Relaxed structures: Cmcm ZrSi2(001) on I41/amd ZrSiO4(110)

4 cells of ZrSi2(001) on 4 of ZrSiO4(110), with [310] along [1-10]; the film is strained by +3.2% and −0.6% in the plane and −0.8% along its normal. The learned potential PET-MAD placed the film on the substrate, for up to three pairs of terminations. DFT then relaxed up to 6 Å on each side of the interface, with the rest of the substrate held and the rest of the film rigid, and the same atoms of each slab alone.

The interface (128 O, 88 Si and 60 Zr atoms), relaxed in r2SCAN+rVV10:
276
Lattice="-7.8639 5.0422 0 -6.466 -10.0844 0 0 0 44.8" pbc="T T F"
O -7.819 -8.991 6.905
O -7.415 -6.146 6.891
O -10.134 -3.949 6.905
O -4.586 -3.949 6.905
O -9.73 -1.104 6.891
O -4.182 -1.104 6.891
O -6.901 1.093 6.905
O -6.497 3.938 6.891
Si -7.623 -7.564 7.693
Si -9.939 -2.522 7.693
Si -4.391 -2.522 7.693
Si -6.706 2.52 7.693
Zr -11.558 -5.044 7.936
Zr -6.01 -5.044 7.936
Zr -8.325 -0.002 7.936
Zr -2.777 -0.002 7.936
O -8.977 -7.848 8.636
O -11.292 -2.806 8.636
O -5.744 -2.806 8.636
O -8.059 2.237 8.636
O -6.281 -7.268 8.65
O -8.597 -2.226 8.65
O -3.048 -2.226 8.65
O -5.364 2.816 8.65
O -10.111 -5.456 9.345
O -4.563 -5.456 9.345
O -13.009 -4.624 9.336
O -7.46 -4.624 9.336
O -6.878 -0.414 9.345
O -1.33 -0.414 9.345
O -9.776 0.418 9.336
O -4.227 0.418 9.336
Zr -4.85 -7.562 10.165
Si -8.783 -5.042 10.193
Si -3.234 -5.042 10.193
Zr -7.165 -2.52 10.165
Zr -1.617 -2.52 10.165
Si -5.55 0.001 10.193
Si -0.001 0.001 10.193
Zr -3.932 2.522 10.165
O -8.642 -6.405 11.048
O -10.957 -1.363 11.048
O -5.409 -1.363 11.048
O -7.724 3.679 11.048
O -6.602 -8.723 11.053
O -8.917 -3.68 11.053
O -3.369 -3.68 11.053
O -5.684 1.362 11.053
O -11.416 -6.407 11.648
O -5.868 -6.407 11.648
O -11.694 -3.678 11.645
O -6.145 -3.678 11.645
O -8.183 -1.365 11.648
O -2.635 -1.365 11.648
O -8.461 1.364 11.645
O -2.912 1.364 11.645
Zr -7.624 -7.563 12.513
Si -11.556 -5.042 12.513
Si -6.007 -5.042 12.513
Zr -9.939 -2.521 12.513
Zr -4.391 -2.521 12.513
Si -8.323 0 12.513
Si -2.774 0 12.513
Zr -6.706 2.521 12.513
O -12.86 -5.481 13.374
O -7.311 -5.481 13.374
O -10.251 -4.604 13.374
O -4.703 -4.604 13.374
O -9.627 -0.438 13.374
O -4.079 -0.438 13.374
O -7.018 0.438 13.374
O -1.47 0.438 13.374
O -6.154 -8.002 13.987
O -9.094 -7.125 13.987
O -8.469 -2.959 13.987
O -2.921 -2.959 13.987
O -11.409 -2.083 13.987
O -5.861 -2.083 13.987
O -5.236 2.083 13.987
O -8.176 2.959 13.987
Si -4.849 -7.563 14.848
Zr -8.781 -5.042 14.848
Zr -3.233 -5.042 14.848
Si -7.165 -2.521 14.848
Si -1.616 -2.521 14.848
Zr -5.548 0 14.848
Zr 0 0 14.848
Si -3.932 2.521 14.848
O -10.544 -6.195 15.71
O -4.995 -6.195 15.71
O -12.567 -3.889 15.71
O -7.019 -3.889 15.71
O -7.311 -1.153 15.71
O -1.762 -1.153 15.71
O -9.334 1.153 15.71
O -3.786 1.153 15.71
O -7.478 -8.932 16.323
O -7.77 -6.195 16.323
O -9.793 -3.889 16.323
O -4.245 -3.889 16.323
O -10.085 -1.153 16.323
O -4.537 -1.153 16.323
O -6.56 1.153 16.323
O -6.852 3.889 16.323
Si -7.624 -7.563 17.184
Zr -11.556 -5.042 17.184
Zr -6.007 -5.042 17.184
Si -9.939 -2.521 17.184
Si -4.391 -2.521 17.184
Zr -8.323 0 17.184
Zr -2.774 0 17.184
Si -6.706 2.521 17.184
O -8.928 -8.002 18.045
O -6.319 -7.125 18.045
O -11.243 -2.96 18.045
O -5.695 -2.959 18.045
O -8.635 -2.083 18.045
O -3.086 -2.083 18.045
O -8.011 2.083 18.045
O -5.402 2.959 18.045
O -10.086 -5.481 18.658
O -4.537 -5.481 18.658
O -13.025 -4.604 18.658
O -7.477 -4.604 18.658
O -6.853 -0.438 18.658
O -1.304 -0.438 18.658
O -9.793 0.438 18.658
O -4.244 0.438 18.658
Zr -4.849 -7.563 19.519
Si -8.781 -5.042 19.519
Si -3.233 -5.042 19.519
Zr -7.165 -2.521 19.519
Zr -1.617 -2.521 19.519
Si -5.548 0 19.519
Si 0 0 19.519
Zr -3.932 2.521 19.519
O -6.62 -8.723 20.401
O -8.63 -6.405 20.394
O -8.939 -3.68 20.381
O -3.378 -3.675 20.39
O -10.963 -1.379 20.357
O -5.399 -1.36 20.391
O -5.677 1.374 20.359
O -7.701 3.67 20.366
O -11.379 -6.404 20.991
O -5.853 -6.414 21.028
O -11.715 -3.679 20.982
O -6.163 -3.676 21.015
O -8.163 -1.375 20.963
O -2.636 -1.35 21.035
O -8.443 1.348 20.958
O -2.947 1.384 21.04
Si -11.55 -5.037 21.84
Zr -9.969 -2.502 21.831
Si -8.301 -0.013 21.831
Zr -6.656 2.497 21.818
Zr -7.63 -7.553 21.875
Si -5.995 -5.037 21.883
Zr -4.407 -2.507 21.896
Si -2.819 0.011 21.905
O -9.653 -0.469 22.619
O -12.831 -5.492 22.707
O -10.28 -4.581 22.729
O -4.705 -4.57 22.748
O -6.987 0.422 22.689
O -7.294 -5.489 22.753
O -4.103 -0.433 22.793
O -1.509 0.484 22.762
O -8.136 2.951 23.157
O -2.918 -2.964 23.349
O -8.529 -2.881 23.29
O -6.205 -7.969 23.428
O -9.076 -7.123 23.442
O -11.436 -2.088 23.36
O -5.886 -2.07 23.379
O -5.235 2.094 23.378
Zr -8.807 -4.993 24.123
Si -9.358 2.393 24.076
Zr -7.852 5.009 24.081
Si -7.246 -2.428 24.196
Zr -11.038 -0.001 24.164
Si -10.424 -7.542 24.267
Si -4.859 -7.535 24.272
Zr -5.62 0.005 24.302
O -9.096 0.928 24.695
O -1.523 -1.264 24.935
O -12.575 -3.944 25.041
O -7.227 -3.8 25.043
O -10.558 -6.157 25.125
O -4.971 -6.085 25.064
O -7.332 -1.056 25.064
O -3.843 1.159 25.141
Si -4.242 -1.567 26.647
Si -6.608 1.989 26.633
Si -5.787 -5.736 26.696
Si -13.378 -4.306 26.675
Zr -8.576 -0.041 26.671
Si -3.134 -3.715 26.783
Si -3.308 0.632 26.78
Si -10.034 -5.904 26.851
Si -10.336 -2.143 26.88
Zr -8.019 -4.053 27.002
Zr -1.161 -1.291 27.007
Zr -7.719 -7.637 27.066
Si -7.492 -1.897 28.524
Zr -12.32 -6.141 28.559
Si -10.316 -4.073 28.585
Zr -5.158 -3.701 28.634
Zr -12.629 -2.432 28.613
Si -10.665 -0.349 28.62
Zr -5.505 0.17 28.596
Si -7.923 1.819 28.59
Si -3.578 2.264 28.587
Si -6.896 -9.509 28.738
Si -7.181 -5.773 28.784
Si -3.243 -1.581 28.89
Si -10.169 -5.948 30.438
Si -6.091 -1.811 30.44
Zr -7.882 -7.698 30.507
Si -5.655 -5.625 30.517
Si -13.199 -4.351 30.486
Zr -8.19 -3.874 30.492
Si -3.017 -3.518 30.457
Si -10.484 -2.204 30.463
Zr -1.042 -1.405 30.493
Zr -8.55 -0.125 30.463
Si -3.378 0.344 30.464
Si -6.413 1.968 30.458
Si -6.935 -9.519 32.301
Zr -4.789 -7.429 32.302
Zr -12.304 -6.169 32.302
Si -7.284 -5.738 32.301
Si -10.363 -4.094 32.302
Zr -5.139 -3.647 32.302
Si -7.634 -1.956 32.301
Si -3.198 -1.573 32.302
Si -10.712 -0.312 32.302
Zr -5.488 0.134 32.302
Si -7.983 1.826 32.301
Si -3.547 2.209 32.302
Zr -7.881 -7.696 34.094
Si -10.18 -5.993 34.08
Si -5.701 -5.604 34.125
Si -13.216 -4.343 34.125
Zr -8.23 -3.915 34.094
Si -3.015 -3.472 34.08
Si -10.529 -2.211 34.08
Si -6.051 -1.822 34.125
Zr -1.065 -1.393 34.094
Zr -8.58 -0.133 34.094
Si -3.364 0.31 34.08
Si -6.4 1.96 34.125
Si -6.907 -9.515 35.919
Si -7.257 -5.734 35.919
Si -7.606 -1.952 35.919
Si -7.956 1.83 35.919
Zr -4.814 -7.431 36.001
Zr -12.329 -6.171 36.001
Si -10.36 -4.095 35.964
Zr -5.164 -3.65 36.001
Si -3.195 -1.574 35.964
Si -10.71 -0.313 35.964
Zr -5.513 0.132 36.001
Si -3.545 2.208 35.964
Si -10.065 -5.983 37.576
Si -2.9 -3.462 37.576
Si -10.414 -2.201 37.576
Si -3.249 0.32 37.576
Zr -7.84 -7.691 37.661
Zr -8.19 -3.91 37.661
Zr -1.025 -1.389 37.661
Zr -8.539 -0.128 37.661
Si -6 -5.625 37.903
Si -13.514 -4.364 37.903
Si -6.35 -1.843 37.903
Si -6.699 1.939 37.903

The strained slab of Cmcm ZrSi2(001) alone (56 Si and 28 Zr atoms), relaxed in r2SCAN+rVV10:
84
Lattice="-7.8639 5.0422 0 -6.466 -10.0844 0 0 0 25.6" pbc="T T F"
Si -5.949 -5.568 7.22
Si -13.464 -4.307 7.22
Si -6.299 -1.786 7.22
Si -6.648 1.996 7.22
Zr -7.796 -7.638 7.411
Zr -8.145 -3.857 7.411
Zr -0.98 -1.336 7.411
Zr -8.495 -0.075 7.411
Si -10.047 -5.93 7.455
Si -2.882 -3.409 7.455
Si -10.396 -2.149 7.455
Si -3.231 0.372 7.455
Si -9.972 -7.829 9.09
Zr -4.795 -7.389 9.086
Zr -12.309 -6.128 9.086
Si -10.322 -4.048 9.09
Zr -5.144 -3.607 9.086
Si -3.157 -1.527 9.09
Si -10.671 -0.266 9.09
Zr -5.494 0.175 9.086
Si -6.905 -9.473 9.169
Si -7.255 -5.691 9.169
Si -7.604 -1.909 9.169
Si -7.954 1.872 9.169
Zr -7.838 -7.646 10.989
Si -10.142 -5.944 10.969
Si -5.691 -5.556 10.962
Si -13.205 -4.295 10.962
Zr -8.188 -3.864 10.989
Si -2.977 -3.422 10.969
Si -10.492 -2.162 10.969
Si -6.04 -1.774 10.962
Zr -1.023 -1.343 10.989
Zr -8.537 -0.082 10.989
Si -3.327 0.359 10.969
Si -6.39 2.007 10.962
Si -6.908 -9.475 12.8
Zr -4.762 -7.385 12.801
Zr -12.277 -6.124 12.801
Si -7.257 -5.693 12.8
Si -10.336 -4.049 12.801
Zr -5.112 -3.603 12.801
Si -7.607 -1.911 12.8
Si -3.171 -1.528 12.801
Si -10.685 -0.268 12.801
Zr -5.461 0.179 12.801
Si -7.956 1.87 12.8
Si -3.52 2.254 12.801
Zr -7.854 -7.652 14.593
Si -10.153 -5.948 14.579
Si -5.674 -5.559 14.624
Si -13.189 -4.299 14.624
Zr -8.203 -3.87 14.593
Si -2.988 -3.427 14.579
Si -10.502 -2.167 14.579
Si -6.024 -1.778 14.624
Zr -1.038 -1.349 14.593
Zr -8.553 -0.088 14.593
Si -3.337 0.354 14.579
Si -6.373 2.004 14.624
Si -6.88 -9.471 16.418
Si -7.23 -5.689 16.418
Si -7.579 -1.908 16.418
Si -7.929 1.874 16.418
Zr -4.787 -7.387 16.5
Zr -12.302 -6.127 16.5
Si -10.333 -4.051 16.463
Zr -5.137 -3.605 16.5
Si -3.168 -1.53 16.463
Si -10.683 -0.269 16.463
Zr -5.486 0.176 16.5
Si -3.518 2.252 16.463
Si -10.038 -5.939 18.075
Si -2.873 -3.418 18.075
Si -10.387 -2.157 18.075
Si -3.222 0.364 18.075
Zr -7.813 -7.647 18.16
Zr -8.163 -3.865 18.16
Zr -0.998 -1.344 18.16
Zr -8.512 -0.083 18.16
Si -5.973 -5.58 18.402
Si -13.487 -4.32 18.402
Si -6.323 -1.799 18.402
Si -6.672 1.983 18.402
